Crystal record: Fr4Na3LiTe4 (I-42m)

Fr4Na3LiTe4 was derived from FrNaTe (P4/nmm; itself a constructed crystal) by replacing 25% of the Na by Li in an ordered pattern.

Method
The geometry is from HSE06 (VASP, 520 eV cutoff) under symmetry constraints. Values from r2SCAN (VASP) and the machine-learned potential PET-MAD-S 1.6 follow a separate relaxation.

Computing times, on virtual CPUs of a shared Intel Xeon server
Method | k-points | One run
HSE06 (VASP) | 2×2×2 | 3.9 min on 6 CPUs
r2SCAN (VASP) | 4×4×4 | 3.7 min on 6 CPUs
TASK (VASP) | 4×4×4 | 3.7 min on 4 CPUs
r2SCANh (VASP) | 2×2×2 | 3 min on 8 CPUs
PET-MAD-S 1.6 | n/a | under 1 s on 1 CPU
One run is the wall time to compute the 12-atom cell from scratch, at fixed geometry with those k-points, plus any analysis of its bands, orbitals and charges, which differs between methods. Semilocal runs correct the energies, forces and stresses of HSE06 (VASP) for a coarse k-mesh, and a single run's time leaves them out.

Spin-orbit coupling is left out of the properties listed below, though the crystal holds Te. The HSE06 k-mesh is coarse, which can put its gap about 0.05 eV off.

Structure
data_Fr4Na3LiTe4
_symmetry_space_group_name_H-M 'I-42m'
_symmetry_Int_Tables_number 121
_cell_length_a 7.512
_cell_length_b 7.512
_cell_length_c 17.27
_cell_angle_alpha 90
_cell_angle_beta 90
_cell_angle_gamma 90
loop_
_atom_site_label
_atom_site_fract_x
_atom_site_fract_y
_atom_site_fract_z
Li1 0 0 0
Na1 0 0 0.5
Na2 0 0.5 0
Te1 0.2403 0.2403 0.0946
Fr1 0.2479 0.2479 0.3287

Properties
Property | Method and value
Band gap (eV) | HSE06 gives 2.46, r2SCAN gives 2.24
Formation energy (eV/atom) | HSE06 gives −1.098, r2SCAN gives −1.200, PET-MAD-S 1.6 gives −1.159
Volume per atom (Å³) | HSE06 gives 40.61, r2SCAN gives 40.60, PET-MAD-S 1.6 gives 40.27
Bulk modulus (GPa) | PET-MAD-S 1.6 gives 13

In HSE06 the gap is indirect; the valence edge is mainly Te p; the conduction edge is mainly Te s and Fr s. TASK in the program VASP disagrees on the band gap, giving 4.12 eV.

Stability
At 0 K, PET-MAD-S 1.6 finds no imaginary vibration in a supercell of 48 atoms. Its HSE06 energy of mixing from FrNaTe and FrLiTe in the P4/nmm structure is +8 meV/atom.